Relaxed structures from a DFT study of these cases:
- HfCl4 adsorbed on a full inhibitor layer of bis(dimethylamino)dimethylsilane (bound by SiMe2(NMe2)2 → SiC6H17N2* + ½ H2; 2.0 per nm²) on bare Mo(110)
- the reaction HfCl4 → HfCl3* + Cl* at a full inhibitor layer of bis(dimethylamino)dimethylsilane (bound by SiMe2(NMe2)2 → SiC6H17N2* + ½ H2; 2.0 per nm²) on bare Mo(110)
- the reaction [C6H17N2Si]* + HfCl4 → Cl* + [C6H17N2Si]HfCl3* at a full inhibitor layer of bis(dimethylamino)dimethylsilane (bound by SiMe2(NMe2)2 → SiC6H17N2* + ½ H2; 2.0 per nm²) on bare Mo(110)
- HfCl4 adsorbed on a full inhibitor layer of bis(dimethylamino)dimethylsilane (bound by SiMe2(NMe2)2 → SiC6H17N2* + ½ H2; 2.0 per nm²), less one molecule per cell, on bare Mo(110)

They can include metastable forms and reference structures, such as a clean host or a free molecule. Learned potentials proposed many of the starting structures, and made any amorphous part.

A slab (C18H51Mo88N6Si3), relaxed in r2SCAN+rVV10 with the first 44 atoms held:
166
Lattice="12.9631 0 0 -6.1003 11.8623 0 0 0 27.5" pbc="T T F"
Mo 6.482 0 6
Mo 9.15 0.539 6
Mo 11.819 1.078 6
Mo 1.525 1.618 6
Mo 4.194 2.157 6
Mo 6.863 2.696 6
Mo 9.532 3.235 6
Mo -0.762 3.774 6
Mo 1.906 4.314 6
Mo 4.575 4.853 6
Mo 7.244 5.392 6
Mo -3.05 5.931 6
Mo -0.381 6.47 6
Mo 2.288 7.01 6
Mo 4.957 7.549 6
Mo 7.625 8.088 6
Mo -2.669 8.627 6
Mo 0 9.166 6
Mo 2.669 9.706 6
Mo 5.338 10.245 6
Mo -4.957 10.784 6
Mo -2.288 11.323 6
Mo 0 0 8.223
Mo 2.669 0.539 8.223
Mo 5.338 1.078 8.223
Mo 8.007 1.618 8.223
Mo 10.676 2.157 8.223
Mo 0.381 2.696 8.223
Mo 3.05 3.235 8.223
Mo 5.719 3.774 8.223
Mo 8.388 4.314 8.223
Mo -1.906 4.853 8.223
Mo 0.763 5.392 8.223
Mo 3.431 5.931 8.223
Mo 6.1 6.47 8.223
Mo 8.769 7.01 8.223
Mo -1.525 7.549 8.223
Mo 1.144 8.088 8.223
Mo 3.813 8.627 8.223
Mo 6.482 9.166 8.223
Mo -3.813 9.706 8.223
Mo -1.144 10.245 8.223
Mo 1.525 10.784 8.223
Mo 4.194 11.323 8.223
Mo -0.772 3.767 10.445
Mo -0.38 6.462 10.444
Mo -4.97 10.792 10.43
Mo 6.484 0.003 10.473
Mo 9.147 0.54 10.473
Mo 11.817 1.078 10.459
Mo 1.533 1.61 10.451
Mo 4.203 2.159 10.458
Mo 6.846 2.698 10.452
Mo 9.518 3.238 10.455
Mo 1.914 4.314 10.453
Mo 4.585 4.87 10.46
Mo 7.266 5.399 10.457
Mo -3.048 5.946 10.462
Mo 2.293 7.019 10.465
Mo 4.948 7.549 10.466
Mo 7.626 8.09 10.473
Mo -2.682 8.62 10.472
Mo 0 9.153 10.462
Mo 2.662 9.714 10.458
Mo 5.34 10.245 10.472
Mo -2.272 11.324 10.473
Mo 0.8 5.362 12.53
Mo -0.003 0.025 12.593
Mo 2.657 0.577 12.573
Mo 8.076 1.566 12.626
Mo 10.719 2.18 12.594
Mo 0.376 2.69 12.594
Mo 3.033 3.249 12.551
Mo 5.735 3.781 12.588
Mo 8.424 4.303 12.564
Mo -1.923 4.818 12.601
Mo 6.075 6.504 12.606
Mo -1.497 7.494 12.607
Mo 1.146 8.1 12.597
Mo 3.844 8.584 12.616
Mo 6.516 9.233 12.584
Mo -3.759 9.712 12.624
Mo -1.16 10.309 12.643
Mo 1.489 10.754 12.615
Mo 4.216 11.332 12.621
Mo 5.333 1.088 12.712
Mo 3.407 5.919 12.681
Mo 8.692 7.034 12.736
C 8.266 0.162 14.479
C 4.385 6.853 14.498
H 4.788 3.597 14.625
H 5.495 6.597 14.595
H 4.383 7.985 14.584
C -2.64 9.918 14.614
H 1.748 10.974 14.622
H 6.632 3.567 14.722
H -1.554 10.217 14.722
H -2.304 5.379 14.842
H 9.292 0.062 14.889
N -1.386 7.292 14.953
H 0.733 7.335 14.955
H 7.806 9.456 15.049
N 5.655 1.717 15.106
C 5.685 3.187 15.148
H -0.541 5.366 15.055
N 8.661 7.493 15.13
H -3.162 10.721 15.149
H 1.594 5.332 15.168
H 6.643 8.134 15.204
H 3.558 1.726 15.321
C -1.46 5.876 15.348
H -0.023 8.891 15.335
H 9.88 2.124 15.434
C -0.107 7.815 15.485
Si -2.746 8.309 15.492
C 7.625 8.487 15.525
H 8.986 5.432 15.575
H 7.327 5.965 15.656
H 4.339 0.219 15.821
Si 7.202 0.996 15.757
C 4.433 1.299 15.827
H 1.594 3.7 15.824
H 3.925 9.346 15.775
C 8.352 6.257 15.883
C 1.734 4.756 16.09
H 5.614 3.589 16.165
Si 3.875 6.487 16.291
C 9.539 2.389 16.437
H -1.594 5.748 16.433
H 0.005 7.575 16.547
N 8.1 2.24 16.554
H 9.824 3.436 16.602
N 3.057 4.999 16.616
H 7.604 8.623 16.615
H 0.071 10.733 16.641
C 3.358 9.181 16.693
H 2.518 9.879 16.668
H 0.943 5.033 16.807
N 2.865 7.818 16.799
H 4.443 1.652 16.866
H 8.44 6.416 16.967
C 0.537 11.626 17.067
H 10.087 1.778 17.173
H 5.941 7.368 17.346
H 6.011 5.608 17.364
C -2.601 8.464 17.361
C 5.343 6.465 17.465
H 3.999 9.462 17.547
H 3.007 3.175 17.631
H -1.707 9.042 17.609
H 1.417 11.307 17.631
H 5.932 0.192 17.782
C 7.604 2.766 17.809
C 3.284 4.218 17.817
H -3.451 9 17.789
H 6.534 2.58 17.922
H 7.76 3.853 17.868
H -2.524 7.502 17.876
H 4.33 4.24 18.121
H 1.715 6.654 18.125
C 2.168 7.644 18.063
H 1.37 8.391 18.16
H 4.962 6.466 18.491
H 8.111 2.314 18.676
H 2.677 4.564 18.671
H 2.83 7.771 18.937

A slab (C18Cl4H51HfMo88N6Si3), relaxed in r2SCAN+rVV10 with the first 44 atoms held:
171
Lattice="12.9631 0 0 -6.1003 11.8623 0 0 0 30" pbc="T T F"
Mo 6.482 0 6
Mo 9.15 0.539 6
Mo 11.819 1.078 6
Mo 1.525 1.618 6
Mo 4.194 2.157 6
Mo 6.863 2.696 6
Mo 9.532 3.235 6
Mo -0.762 3.774 6
Mo 1.906 4.314 6
Mo 4.575 4.853 6
Mo 7.244 5.392 6
Mo -3.05 5.931 6
Mo -0.381 6.47 6
Mo 2.288 7.01 6
Mo 4.957 7.549 6
Mo 7.625 8.088 6
Mo -2.669 8.627 6
Mo 0 9.166 6
Mo 2.669 9.706 6
Mo 5.338 10.245 6
Mo -4.957 10.784 6
Mo -2.288 11.323 6
Mo 0 0 8.223
Mo 2.669 0.539 8.223
Mo 5.338 1.078 8.223
Mo 8.007 1.618 8.223
Mo 10.676 2.157 8.223
Mo 0.381 2.696 8.223
Mo 3.05 3.235 8.223
Mo 5.719 3.774 8.223
Mo 8.388 4.314 8.223
Mo -1.906 4.853 8.223
Mo 0.763 5.392 8.223
Mo 3.431 5.931 8.223
Mo 6.1 6.47 8.223
Mo 8.769 7.01 8.223
Mo -1.525 7.549 8.223
Mo 1.144 8.088 8.223
Mo 3.813 8.627 8.223
Mo 6.482 9.166 8.223
Mo -3.813 9.706 8.223
Mo -1.144 10.245 8.223
Mo 1.525 10.784 8.223
Mo 4.194 11.323 8.223
Mo 6.865 2.708 10.438
Mo -0.381 6.463 10.445
Mo 5.358 10.233 10.427
Mo -4.973 10.795 10.435
Mo -2.283 11.301 10.441
Mo 6.485 0.006 10.458
Mo 9.16 0.549 10.479
Mo 11.809 1.081 10.473
Mo 1.531 1.614 10.46
Mo 4.19 2.155 10.455
Mo 9.524 3.233 10.475
Mo -0.793 3.764 10.45
Mo 1.91 4.319 10.483
Mo 4.578 4.856 10.472
Mo 7.273 5.41 10.466
Mo -3.041 5.943 10.472
Mo 2.282 7.001 10.452
Mo 4.939 7.537 10.474
Mo 7.628 8.081 10.479
Mo -2.682 8.62 10.476
Mo 0 9.156 10.452
Mo 2.671 9.712 10.464
Mo 5.694 3.782 12.544
Mo 3.82 8.601 12.543
Mo 2.628 0.558 12.562
Mo 5.343 1.095 12.562
Mo 7.977 1.666 12.629
Mo 0.363 2.683 12.61
Mo 8.412 4.355 12.594
Mo -1.919 4.825 12.584
Mo 0.809 5.376 12.55
Mo 6.068 6.472 12.631
Mo -1.5 7.512 12.623
Mo 1.154 8.072 12.575
Mo 6.491 9.194 12.565
Mo -3.759 9.727 12.626
Mo -1.154 10.313 12.617
Mo 1.53 10.722 12.627
Mo 4.132 11.328 12.623
Mo 6.803 11.799 12.559
Mo 3.13 3.3 12.656
Mo 8.725 7.06 12.745
Mo 10.735 2.128 12.752
Mo 3.438 5.89 12.794
Cl 1.986 2.078 14.542
C -2.639 10.081 14.605
C 3.01 11.044 14.596
H 5.659 6.366 14.727
H -1.547 10.371 14.683
H 1.925 10.741 14.708
C 4.543 6.547 14.799
H 8.739 3.676 14.908
H -2.194 5.532 14.939
H 4.44 7.647 14.887
N 7.85 1.769 15.033
N -1.362 7.468 15.001
H 0.729 7.531 14.977
H 5.57 11.494 15.043
H 5.745 1.74 15.087
H 1.971 5.149 15.101
H -0.449 5.588 15.106
H 7.77 9.57 15.096
H 3.533 10.218 15.082
H -3.116 10.914 15.139
H -0.148 0.976 15.211
N 10.791 1.578 15.207
H 6.982 3.67 15.153
N 8.695 7.646 15.191
H 6.654 8.205 15.189
H -0.023 9.105 15.289
H 6.493 0.162 15.391
C 7.917 3.175 15.439
C -1.375 6.066 15.436
C 11.85 0.589 15.545
Si 9.234 0.754 15.527
C -0.101 8.039 15.505
Si -2.73 8.494 15.521
C 6.586 1.23 15.586
C 7.61 8.59 15.557
H -0.862 3.127 15.717
H 7.476 6.03 15.689
H 10.405 3.574 15.827
H 9.182 5.662 15.759
C 11.11 2.773 16.015
C 8.449 6.428 15.974
H 2.417 7.977 15.99
H 3.902 3.043 16.121
C 1.764 4.997 16.183
H 1.075 4.166 16.313
H 8.073 3.29 16.526
H 1.261 5.923 16.529
H -1.471 5.961 16.53
Si 4.31 5.967 16.536
H 3.723 9.031 16.52
H 11.908 0.43 16.632
H 0.007 7.868 16.585
H 6.515 1.421 16.667
H 7.545 8.71 16.651
C 2.943 8.35 16.868
H 6.208 4.451 16.99
N 2.998 4.777 16.967
H 11.124 2.543 17.09
C 3.423 3.359 17.052
H 8.457 6.638 17.054
H 2.551 2.734 17.23
C 9.11 0.533 17.395
C -2.584 8.683 17.388
C 5.745 5.29 17.507
H 2.255 8.903 17.507
N 3.577 7.245 17.628
H -1.712 9.294 17.632
H 2.131 11.794 17.644
H 6.508 6.05 17.657
H 9.98 0 17.786
H -3.455 9.2 17.8
H 9.032 1.473 17.948
H 4.117 3.242 17.883
H -2.475 7.737 17.925
H 5.241 8.499 18.057
H 5.425 4.944 18.492
C 4.503 7.892 18.594
Hf 2.196 5.728 18.811
Cl 0.616 3.986 19.043
H 5.019 7.159 19.207
H 3.928 8.552 19.249
Cl 0.784 7.554 19.295
Cl 3.594 5.279 20.617

A slab (C18Cl4H51HfMo88N6Si3), relaxed in r2SCAN+rVV10 with the first 44 atoms held:
171
Lattice="12.9631 0 0 -6.1003 11.8623 0 0 0 30" pbc="T T F"
Mo 6.482 0 6
Mo 9.15 0.539 6
Mo 11.819 1.078 6
Mo 1.525 1.618 6
Mo 4.194 2.157 6
Mo 6.863 2.696 6
Mo 9.532 3.235 6
Mo -0.762 3.774 6
Mo 1.906 4.314 6
Mo 4.575 4.853 6
Mo 7.244 5.392 6
Mo -3.05 5.931 6
Mo -0.381 6.47 6
Mo 2.288 7.01 6
Mo 4.957 7.549 6
Mo 7.625 8.088 6
Mo -2.669 8.627 6
Mo 0 9.166 6
Mo 2.669 9.706 6
Mo 5.338 10.245 6
Mo -4.957 10.784 6
Mo -2.288 11.323 6
Mo 0 0 8.223
Mo 2.669 0.539 8.223
Mo 5.338 1.078 8.223
Mo 8.007 1.618 8.223
Mo 10.676 2.157 8.223
Mo 0.381 2.696 8.223
Mo 3.05 3.235 8.223
Mo 5.719 3.774 8.223
Mo 8.388 4.314 8.223
Mo -1.906 4.853 8.223
Mo 0.763 5.392 8.223
Mo 3.431 5.931 8.223
Mo 6.1 6.47 8.223
Mo 8.769 7.01 8.223
Mo -1.525 7.549 8.223
Mo 1.144 8.088 8.223
Mo 3.813 8.627 8.223
Mo 6.482 9.166 8.223
Mo -3.813 9.706 8.223
Mo -1.144 10.245 8.223
Mo 1.525 10.784 8.223
Mo 4.194 11.323 8.223
Mo 6.867 2.71 10.439
Mo -0.388 6.46 10.45
Mo 2.662 9.719 10.449
Mo 5.349 10.229 10.43
Mo -4.975 10.789 10.434
Mo -2.286 11.307 10.448
Mo 6.483 0.016 10.467
Mo 9.159 0.55 10.478
Mo 11.812 1.076 10.471
Mo 1.529 1.61 10.456
Mo 4.197 2.154 10.454
Mo 9.53 3.226 10.476
Mo -0.783 3.769 10.469
Mo 1.91 4.318 10.484
Mo 4.589 4.857 10.451
Mo 7.272 5.406 10.46
Mo -3.038 5.941 10.473
Mo 2.284 7.001 10.459
Mo 4.937 7.538 10.463
Mo 7.628 8.087 10.466
Mo -2.677 8.616 10.475
Mo -0.001 9.157 10.459
Mo 6.809 11.803 12.546
Mo 2.633 0.555 12.58
Mo 5.37 1.097 12.56
Mo 0.365 2.656 12.622
Mo 3.125 3.247 12.573
Mo 5.697 3.82 12.566
Mo 8.414 4.353 12.582
Mo -1.919 4.832 12.596
Mo 0.808 5.349 12.604
Mo 6.063 6.45 12.577
Mo -1.51 7.536 12.649
Mo 1.138 8.099 12.554
Mo 3.788 8.573 12.571
Mo 6.466 9.151 12.583
Mo -3.774 9.727 12.59
Mo -1.163 10.319 12.626
Mo 1.542 10.718 12.636
Mo 4.131 11.315 12.614
Mo 7.99 1.667 12.655
Mo 10.745 2.116 12.746
Mo 8.713 7.061 12.731
Mo 3.396 5.957 12.771
Cl 2.071 2.158 14.615
C -2.765 10.163 14.584
C 3.067 10.964 14.613
H 1.364 4.71 14.684
C 2.134 5.526 14.742
H -1.668 10.422 14.681
H 1.978 10.681 14.723
H 6.511 8.312 14.862
H 7.684 9.656 14.88
H 8.83 3.613 15.026
H -2.313 5.627 15
H 5.616 11.419 14.961
H -0.081 0.892 15.093
H 5.82 1.637 15.091
N 7.925 1.709 15.064
H 1.606 6.429 15.056
N -1.515 7.575 15.076
N 8.528 7.707 15.116
H 3.571 10.129 15.116
H -3.235 11.012 15.1
N 10.859 1.506 15.182
H 7.083 3.617 15.249
H 0.571 7.81 15.2
H -0.582 5.715 15.323
C 7.438 8.687 15.333
H 6.591 0.08 15.405
H 5.317 4.605 15.359
C 11.926 0.509 15.463
Si 9.307 0.682 15.537
C 8.002 3.103 15.53
H 7.278 6.083 15.541
C -1.542 6.182 15.547
Si -2.924 8.58 15.506
H -0.31 9.284 15.504
C 6.664 1.149 15.601
H -0.761 3.034 15.639
H 4.403 3.141 15.666
H 2.821 8.092 15.738
C -0.327 8.209 15.676
H 10.521 3.506 15.829
H 5.205 7.171 15.782
H 8.972 5.766 15.856
C 8.199 6.522 15.933
C 11.221 2.692 15.982
C 4.666 4.112 16.09
Si 3.146 5.144 16.203
H 7.24 8.838 16.405
H 12.028 0.332 16.544
H 8.126 3.169 16.624
H -1.733 6.114 16.632
H 6.575 1.341 16.68
C 2.807 7.871 16.814
H -0.29 8.013 16.758
H 0.333 4.332 16.858
C 5.051 7.046 16.859
H 5.203 3.966 17.03
H 8.062 6.792 16.99
H 11.275 2.451 17.055
N 3.638 6.676 17.101
H 1.779 7.708 17.132
H 5.721 6.269 17.225
H 1.842 2.492 17.328
C 9.224 0.462 17.406
H 5.273 7.978 17.38
H 3.204 8.722 17.368
C -2.909 8.795 17.377
H 0.658 5.934 17.527
N 2.26 4.541 17.715
C 0.814 4.865 17.68
H -3.831 9.274 17.717
H -2.087 9.448 17.681
H 2.245 11.732 17.675
H 3.995 11.777 17.776
H -2.809 7.857 17.93
H 9.169 1.402 17.962
H 3.438 2.8 18.032
C 2.393 3.101 18.05
H 0.35 4.579 18.624
H 1.988 2.928 19.049
Hf 3.453 5.843 19.194
Cl 5.33 4.566 19.707
Cl 3.923 8.026 19.946
Cl 1.785 5.36 20.775

A slab (C18H51Mo88N6Si3), relaxed in r2SCAN+rVV10 with the first 44 atoms held:
166
Lattice="12.9631 0 0 -6.1003 11.8623 0 0 0 27.5" pbc="T T F"
Mo 6.482 0 6
Mo 9.15 0.539 6
Mo 11.819 1.078 6
Mo 1.525 1.618 6
Mo 4.194 2.157 6
Mo 6.863 2.696 6
Mo 9.532 3.235 6
Mo -0.762 3.774 6
Mo 1.906 4.314 6
Mo 4.575 4.853 6
Mo 7.244 5.392 6
Mo -3.05 5.931 6
Mo -0.381 6.47 6
Mo 2.288 7.01 6
Mo 4.957 7.549 6
Mo 7.625 8.088 6
Mo -2.669 8.627 6
Mo 0 9.166 6
Mo 2.669 9.706 6
Mo 5.338 10.245 6
Mo -4.957 10.784 6
Mo -2.288 11.323 6
Mo 0 0 8.223
Mo 2.669 0.539 8.223
Mo 5.338 1.078 8.223
Mo 8.007 1.618 8.223
Mo 10.676 2.157 8.223
Mo 0.381 2.696 8.223
Mo 3.05 3.235 8.223
Mo 5.719 3.774 8.223
Mo 8.388 4.314 8.223
Mo -1.906 4.853 8.223
Mo 0.763 5.392 8.223
Mo 3.431 5.931 8.223
Mo 6.1 6.47 8.223
Mo 8.769 7.01 8.223
Mo -1.525 7.549 8.223
Mo 1.144 8.088 8.223
Mo 3.813 8.627 8.223
Mo 6.482 9.166 8.223
Mo -3.813 9.706 8.223
Mo -1.144 10.245 8.223
Mo 1.525 10.784 8.223
Mo 4.194 11.323 8.223
Mo 1.53 1.61 10.446
Mo -0.392 6.456 10.449
Mo 5.355 10.235 10.435
Mo -4.973 10.789 10.438
Mo 6.483 0.01 10.466
Mo 9.16 0.55 10.477
Mo 11.811 1.072 10.465
Mo 4.195 2.158 10.453
Mo 6.864 2.708 10.451
Mo 9.525 3.23 10.472
Mo -0.778 3.77 10.466
Mo 1.911 4.322 10.468
Mo 4.59 4.858 10.452
Mo 7.269 5.408 10.468
Mo -3.038 5.941 10.475
Mo 2.279 6.998 10.457
Mo 4.943 7.539 10.457
Mo 7.631 8.089 10.466
Mo -2.676 8.613 10.479
Mo 0 9.156 10.467
Mo 2.668 9.719 10.451
Mo -2.284 11.311 10.459
Mo 1.139 8.093 12.546
Mo 2.675 0.558 12.58
Mo 5.342 1.097 12.58
Mo 0.388 2.683 12.562
Mo 3.056 3.195 12.57
Mo 5.687 3.815 12.563
Mo 8.418 4.354 12.588
Mo -1.91 4.829 12.59
Mo 0.821 5.324 12.631
Mo 6.072 6.462 12.568
Mo 3.793 8.586 12.561
Mo 6.473 9.164 12.571
Mo -3.784 9.709 12.593
Mo -1.161 10.316 12.632
Mo 1.544 10.731 12.64
Mo 4.145 11.323 12.606
Mo 6.856 11.859 12.566
Mo 7.98 1.657 12.652
Mo 10.73 2.122 12.733
Mo 3.409 5.956 12.71
Mo 8.717 7.057 12.745
Mo -1.505 7.527 12.671
H 1.484 4.618 14.63
C 2.168 5.514 14.615
C -2.798 10.153 14.578
C 3.111 10.995 14.604
H -1.701 10.409 14.688
H 2.024 10.717 14.73
H 8.778 3.648 14.947
H 1.56 6.37 14.943
H 7.529 9.523 14.91
H 5.727 11.537 14.927
N 7.939 1.716 15.049
H 6.459 8.09 15.001
H -0.021 1.063 15.055
H 5.835 1.603 15.148
N 10.891 1.59 15.137
H -2.2 5.622 15.054
N -1.478 7.601 15.113
N 8.525 7.64 15.135
H 3.618 10.171 15.118
H -3.273 11.001 15.096
H 7.035 3.595 15.263
H 0.615 7.87 15.268
H 6.646 0.063 15.441
C 11.997 0.639 15.427
H 4.426 3.227 15.378
H 5.317 4.739 15.424
H 3.04 7.927 15.36
C 7.379 8.548 15.4
Si 9.356 0.726 15.509
C 7.987 3.118 15.492
H -0.491 5.777 15.47
Si -2.937 8.564 15.508
H -0.299 9.337 15.533
C 6.705 1.134 15.628
H -0.786 3.175 15.615
C -1.478 6.217 15.621
H 7.279 6.042 15.669
C -0.298 8.264 15.721
H 10.473 3.575 15.78
H 8.995 5.669 15.774
C 11.205 2.791 15.94
C 4.608 4.121 15.985
C 8.256 6.44 15.957
Si 3.074 5.152 16.211
C 3.386 7.968 16.398
H 4.385 8.436 16.384
H 12.101 0.467 16.508
H 7.235 8.711 16.478
H 8.168 3.206 16.576
H 6.648 1.331 16.708
H -1.718 6.173 16.695
H -0.257 8.077 16.802
H 2.893 2.387 16.88
H 5.056 3.823 16.938
H 1.132 2.434 16.991
H 11.257 2.551 17.011
N 3.43 6.655 16.984
H 8.237 6.686 17.028
H 2.722 8.646 16.96
C 9.302 0.518 17.379
C 2.062 2.833 17.426
N 2.116 4.277 17.367
C -2.937 8.823 17.374
H 0.036 4.574 17.676
H -3.871 9.285 17.703
H -2.131 9.504 17.655
H 2.339 11.772 17.66
H 4.09 11.852 17.737
H 9.237 1.461 17.928
H -2.808 7.902 17.949
H 1.075 5.983 17.977
C 1.014 4.897 18.067
C 4.023 6.657 18.303
H 5.062 7.022 18.283
H 2.11 2.482 18.467
H 4.018 5.65 18.724
H 3.461 7.308 18.989
H 1.034 4.641 19.136

A slab (C12Cl4H34HfMo88N4Si2), relaxed in r2SCAN+rVV10 with the first 44 atoms held:
145
Lattice="12.9631 0 0 -6.1003 11.8623 0 0 0 27.5" pbc="T T F"
Mo 6.482 0 6
Mo 9.15 0.539 6
Mo 11.819 1.078 6
Mo 1.525 1.618 6
Mo 4.194 2.157 6
Mo 6.863 2.696 6
Mo 9.532 3.235 6
Mo -0.762 3.774 6
Mo 1.906 4.314 6
Mo 4.575 4.853 6
Mo 7.244 5.392 6
Mo -3.05 5.931 6
Mo -0.381 6.47 6
Mo 2.288 7.01 6
Mo 4.957 7.549 6
Mo 7.625 8.088 6
Mo -2.669 8.627 6
Mo 0 9.166 6
Mo 2.669 9.706 6
Mo 5.338 10.245 6
Mo -4.957 10.784 6
Mo -2.288 11.323 6
Mo 0 0 8.223
Mo 2.669 0.539 8.223
Mo 5.338 1.078 8.223
Mo 8.007 1.618 8.223
Mo 10.676 2.157 8.223
Mo 0.381 2.696 8.223
Mo 3.05 3.235 8.223
Mo 5.719 3.774 8.223
Mo 8.388 4.314 8.223
Mo -1.906 4.853 8.223
Mo 0.763 5.392 8.223
Mo 3.431 5.931 8.223
Mo 6.1 6.47 8.223
Mo 8.769 7.01 8.223
Mo -1.525 7.549 8.223
Mo 1.144 8.088 8.223
Mo 3.813 8.627 8.223
Mo 6.482 9.166 8.223
Mo -3.813 9.706 8.223
Mo -1.144 10.245 8.223
Mo 1.525 10.784 8.223
Mo 4.194 11.323 8.223
Mo 4.195 2.146 10.447
Mo 6.863 2.71 10.439
Mo -0.382 6.457 10.439
Mo 2.287 7.021 10.447
Mo 5.351 10.233 10.438
Mo -4.97 10.796 10.438
Mo 6.483 0.006 10.466
Mo 9.159 0.546 10.479
Mo 11.807 1.068 10.464
Mo 1.533 1.612 10.461
Mo 9.519 3.231 10.474
Mo -0.775 3.753 10.472
Mo 1.907 4.33 10.465
Mo 4.574 4.836 10.465
Mo 7.257 5.413 10.472
Mo -3.037 5.935 10.474
Mo 4.949 7.554 10.461
Mo 7.637 8.098 10.465
Mo -2.678 8.62 10.479
Mo -0.001 9.16 10.467
Mo 2.674 9.72 10.465
Mo -2.293 11.309 10.465
Mo 2.641 0.548 12.6
Mo 5.363 1.091 12.558
Mo 7.986 1.659 12.641
Mo 0.367 2.708 12.554
Mo 5.677 3.816 12.588
Mo 8.402 4.328 12.597
Mo -1.921 4.839 12.597
Mo 0.804 5.35 12.587
Mo 6.114 6.458 12.554
Mo -1.504 7.506 12.641
Mo 1.119 8.076 12.558
Mo 3.841 8.618 12.6
Mo 6.499 9.179 12.568
Mo -3.751 9.719 12.626
Mo -1.154 10.306 12.637
Mo 1.536 10.724 12.637
Mo 4.133 11.31 12.626
Mo 6.845 11.85 12.568
Mo 10.72 2.106 12.724
Mo 3.129 3.2 12.666
Mo 3.353 5.967 12.666
Mo 8.724 7.06 12.724
C -2.684 10.054 14.616
C 3.067 10.973 14.616
H -1.576 10.268 14.718
H 1.959 10.76 14.718
H 8.912 3.623 14.862
H -2.428 5.542 14.861
H 7.664 9.568 14.882
H 5.681 11.46 14.879
H -0.032 0.968 14.99
N 7.959 1.746 15.005
Cl 2.796 2.036 14.988
Cl 3.688 7.13 14.988
N -1.476 7.419 15.005
H 6.515 8.197 14.994
N 10.891 1.535 15.121
H 5.85 1.784 15.128
H 7.145 3.68 15.125
Hf 3.243 4.583 15.13
H -0.661 5.486 15.124
H 0.633 7.383 15.126
N 8.555 7.631 15.121
H 3.509 10.131 15.164
H -3.126 10.896 15.164
H 6.563 0.18 15.4
C 11.983 0.558 15.374
C 8.067 3.161 15.395
C -1.584 6.004 15.394
C 7.464 8.607 15.377
H -0.081 8.986 15.4
Si 9.335 0.715 15.511
Si -2.852 8.45 15.511
C 6.688 1.245 15.592
H -0.733 3.084 15.612
H 7.217 6.082 15.613
C -0.205 7.92 15.591
H 10.534 3.514 15.829
H 8.913 5.65 15.826
C 11.255 2.714 15.942
C 8.192 6.45 15.941
H 12.117 0.378 16.45
H 8.21 3.289 16.479
H -1.726 5.876 16.478
H 7.331 8.786 16.454
Cl 5.141 4.382 16.571
Cl 1.343 4.783 16.57
H 6.649 1.443 16.67
H -0.164 7.721 16.669
H 11.332 2.447 17.003
H 8.118 6.716 17.004
C 9.262 0.542 17.377
C -2.778 8.623 17.377
H -1.92 9.236 17.663
H 2.308 11.787 17.664
H 10.157 0.041 17.756
H -3.669 9.13 17.756
H 9.173 1.497 17.901
H -2.694 7.668 17.902
